Relaxed point defects in BaAu2Zn3 (C2/m)

Each is one defect in a periodic cell, named by the atoms that it adds and removes. Nearby atoms may have rearranged, and its site needn't be the most stable one. Unless it was free, the lattice is the bulk crystal's, which may come from another functional.

One interstitial Ne atom (Au24Ba12NeZn36), relaxed in r2SCAN with the lattice free:
73
Lattice="11.3107 6.6977 -7.6675 6.7699 0.0127 -15.0349 -22.6374 0.0061 15.3163" pbc="T T T"
Au 14.068 6.701 -19.856
Zn 13.273 4.475 -18.56
Zn 15.797 6.687 -17.784
Ba 12.616 6.693 -15.828
Ba 8.874 4.458 -14.393
Au 6.384 6.703 -13.681
Au 6.345 2.268 -13.633
Zn 13.514 6.694 -12.624
Zn 4.098 6.704 -12.464
Zn 4.081 2.237 -12.423
Zn 5.668 4.501 -12.428
Au 10.718 6.695 -12.32
Au 2.777 4.47 -12.213
Zn 8.172 6.691 -11.689
Zn 9.905 4.479 -11.009
Zn 1.958 2.226 -10.9
Zn 1.992 6.701 -10.897
Au 7.376 4.474 -10.357
Zn 6.011 6.688 -10.152
Zn 12.433 6.68 -10.232
Zn 6.053 2.243 -10.127
Zn 4.466 4.467 -10.121
Au 3.787 2.214 -8.923
Au 3.737 6.69 -8.884
Ba 9.187 6.689 -8.308
Ba 1.339 4.363 -8.224
Ne -0.008 6.692 -7.341
Ba 5.475 4.463 -6.891
Ba -2.442 2.238 -6.731
Ba -2.662 6.702 -6.627
Au 2.983 2.224 -6.15
Au 2.964 6.697 -6.096
Au -4.977 4.441 -5.978
Zn 0.699 2.254 -4.934
Zn 2.278 4.453 -4.94
Zn -5.648 2.211 -4.768
Zn -7.24 4.474 -4.766
Zn -5.713 6.708 -4.802
Au -0.617 4.482 -4.616
Au -8.54 2.24 -4.55
Zn 0.851 6.697 -4.464
Zn 4.769 6.683 -4.137
Zn -3.151 4.437 -4.004
Zn -1.413 2.211 -3.348
Zn -1.489 6.697 -3.347
Au 3.98 4.441 -2.828
Au -3.942 2.207 -2.695
Au -4 6.692 -2.724
Zn 2.663 2.198 -2.633
Zn 1.134 4.444 -2.592
Zn -6.848 2.212 -2.46
Zn -5.268 4.437 -2.472
Zn 2.743 6.684 -2.428
Au 0.393 2.222 -1.38
Au 0.37 6.687 -1.407
Au -7.534 4.47 -1.268
Ba -9.978 2.33 -0.565
Ba -2.112 4.457 -0.638
Ba -5.841 2.22 0.77
Ba -5.847 6.693 0.78
Au -8.338 4.468 1.504
Zn -9.039 2.245 2.722
Zn -10.623 4.443 2.718
Au -11.933 2.216 3.045
Zn -6.522 4.409 3.465
Zn -14.467 2.252 3.658
Au -7.33 6.686 4.611
Au -7.334 2.226 4.833
Zn -8.659 4.469 5.02
Zn -10.181 2.229 5.07
Au -10.927 4.453 6.278
Ba -13.43 2.228 7.024
Zn -17.839 2.268 11.127
